Relaxed structures: BiAl0.75Lu0.25O3/AgNbO3 on BiAl0.75Lu0.25O3(001)

Each layer is strained to the substrate's lattice, and an alloy is one ordered cell. In a superlattice, the layers' middles were held while the interfaces relaxed.

Bulk BiAl0.75Lu0.25O3, strained in its (001) plane, started from a⁻a⁻c⁺ tilts (BiAl0.75Lu0.25O3), relaxed in r2SCAN:
{"group": "P-1", "cell": {"a": 5.483, "b": 5.483, "c": 7.818, "alpha": 90.27, "beta": 90.31, "gamma": 90.0}, "sites": [["Al", "1a", 0, 0, 0], ["Al", "1b", 0, 0, 0.5], ["Al", "1e", 0.5, 0.5, 0], ["Bi", "2i", 0.0266, 0.4799, 0.2315], ["Bi", "2i", 0.4424, 0.0053, 0.7481], ["Lu", "1h", 0.5, 0.5, 0.5], ["O", "2i", 0.024, 0.0796, 0.7582], ["O", "2i", 0.1803, 0.7199, 0.5529], ["O", "2i", 0.2168, 0.7172, 0.9597], ["O", "2i", 0.2702, 0.2244, 0.0436], ["O", "2i", 0.2922, 0.167, 0.4725], ["O", "2i", 0.4939, 0.5814, 0.2291]]}

Bulk BiAl0.75Lu0.25O3, strained in its (001) plane, started from a⁻a⁻c⁻ tilts (BiAl0.75Lu0.25O3), relaxed in r2SCAN:
{"group": "P-1", "cell": {"a": 5.483, "b": 5.483, "c": 7.817, "alpha": 90.27, "beta": 90.31, "gamma": 90.0}, "sites": [["Al", "1a", 0, 0, 0], ["Al", "1b", 0, 0, 0.5], ["Al", "1e", 0.5, 0.5, 0], ["Bi", "2i", 0.0265, 0.4799, 0.2315], ["Bi", "2i", 0.4424, 0.0054, 0.7482], ["Lu", "1h", 0.5, 0.5, 0.5], ["O", "2i", 0.024, 0.0796, 0.7582], ["O", "2i", 0.1802, 0.7198, 0.5529], ["O", "2i", 0.2168, 0.7172, 0.9597], ["O", "2i", 0.2702, 0.2244, 0.0436], ["O", "2i", 0.2922, 0.167, 0.4726], ["O", "2i", 0.4939, 0.5814, 0.2291]]}

Bulk AgNbO3, strained in its (001) plane, started from a⁻a⁻c⁺ tilts (AgNbO3), relaxed in r2SCAN:
{"group": "Pnma", "cell": {"a": 5.483, "b": 7.936, "c": 5.483}, "sites": [["Ag", "4c", 0.0093, 0.75, 0.5006], ["Nb", "4a", 0, 0, 0], ["O", "4c", 0.0104, 0.25, 0.0443], ["O", "8d", 0.2029, 0.0224, 0.7025]]}

Bulk AgNbO3, strained in its (001) plane, started from a⁻a⁻c⁻ tilts (AgNbO3), relaxed in r2SCAN:
{"group": "C2/c", "cell": {"a": 9.555, "b": 5.483, "c": 5.483, "beta": 123.85}, "sites": [["Ag", "4e", 0, 0.246, 0.25], ["Nb", "4c", 0.25, 0.25, 0], ["O", "4e", 0, 0.2021, 0.75], ["O", "8f", 0.226, 0.455, 0.2715]]}

A superlattice of the two layers (11 Ag, 10 Al, 13 Bi, 3 Lu, 11 Nb and 72 O atoms), relaxed in r2SCAN:
120
Lattice="5.483 0 0 0 5.483 0 0.1211 0.1359 47.2311" pbc="T T T"
Al 2.76 2.767 0.086
Nb 5.416 0.074 0.195
O 3.916 1.227 0.231
O 4.324 3.923 0.236
Ag 0.074 2.756 1.932
O 0.35 0.103 2.026
O 2.459 2.81 1.952
Ag 2.779 5.39 1.969
O 4.364 3.898 3.74
O 3.87 1.121 3.751
Nb 2.853 2.736 3.853
Nb 0.112 0.042 4.081
O 1.11 1.65 4.179
O 1.613 4.368 4.179
O 2.993 2.689 5.95
Ag 2.744 0.063 5.958
Ag 5.473 2.81 5.958
O 5.191 5.423 5.965
O 1.111 1.629 7.758
O 1.631 4.37 7.758
Nb 2.741 2.742 7.936
Nb 5.483 5.483 7.936
O 3.852 1.113 8.114
O 4.372 3.854 8.114
O 0.243 0.057 9.92
Ag 5.486 2.691 9.92
O 2.498 2.799 9.92
Ag 2.738 5.432 9.92
O 3.852 1.113 11.727
O 4.372 3.854 11.727
Nb 2.741 2.741 11.904
Nb 5.483 5.483 11.904
O 1.111 1.629 12.082
O 1.631 4.37 12.082
Ag 2.745 0.051 13.888
O 2.985 2.684 13.888
Ag 5.48 2.792 13.888
O 5.24 5.426 13.888
O 1.117 1.624 15.675
O 1.647 4.393 15.718
Nb 2.62 2.77 15.837
Nb 5.356 5.462 15.919
O 3.85 1.12 16.052
O 4.383 3.831 16.074
O 0.239 0.106 17.866
Ag 5.493 2.672 17.875
O 2.473 2.759 17.872
Ag 2.661 5.511 17.858
O 4.389 3.844 19.616
O 3.824 1.082 19.706
Nb 2.766 2.876 19.821
Nb 5.434 0.1 19.905
O 1.615 4.345 20.032
O 1.178 1.554 20.145
O 3.044 2.702 21.828
O 5.207 5.373 21.832
Ag 5.459 2.853 21.989
Bi 2.651 0.338 22.096
O 1.257 1.497 23.422
O 1.602 4.38 23.555
Al 2.722 2.844 23.699
Al 5.498 5.419 23.738
O 3.872 1.172 23.918
O 4.2 4.047 24.076
O 2.317 2.816 25.542
Bi 2.829 5.322 25.514
O 0.386 0.154 25.631
Bi 0.067 2.42 25.754
O 3.97 1.019 27.285
O 4.608 3.895 27.463
Lu 2.78 2.764 27.669
Al 5.493 5.511 27.666
O 0.939 1.638 27.829
O 1.559 4.53 28.092
Bi 5.487 3.109 29.607
O 5.085 5.387 29.7
Bi 2.67 0.176 29.777
O 3.222 2.769 29.798
O 1.275 1.532 31.255
O 1.596 4.345 31.281
Al 2.788 2.794 31.596
Al 5.53 5.535 31.596
O 3.981 1.243 31.911
O 4.301 4.056 31.937
O 2.35 2.837 33.387
Bi 2.907 5.399 33.405
O 0.492 0.194 33.486
Bi 5.568 2.488 33.565
O 4.01 1.059 35.091
O 4.632 3.953 35.29
Lu 2.807 2.815 35.505
Al 5.548 5.556 35.505
O 0.982 1.676 35.72
O 1.603 4.57 35.918
Bi 5.528 3.141 37.445
O 5.121 5.435 37.524
Bi 2.707 0.23 37.604
O 3.263 2.792 37.623
O 1.313 1.571 39.078
O 1.631 4.385 39.096
Al 2.824 2.833 39.412
Al 5.563 5.576 39.41
O 4.017 1.284 39.724
O 4.337 4.095 39.751
O 2.387 2.887 41.202
Bi 2.933 5.434 41.213
O 0.522 0.223 41.3
Bi 0.116 2.535 41.373
O 4.043 1.095 42.889
O 4.677 3.978 43.103
Lu 2.834 2.838 43.324
Al 5.59 5.597 43.28
O 1.012 1.718 43.516
O 1.658 4.625 43.715
Bi 5.526 3.194 45.247
O 5.171 5.479 45.275
Bi 2.734 0.221 45.419
O 3.29 2.871 45.44
O 1.405 1.611 46.911
O 1.705 4.381 46.921
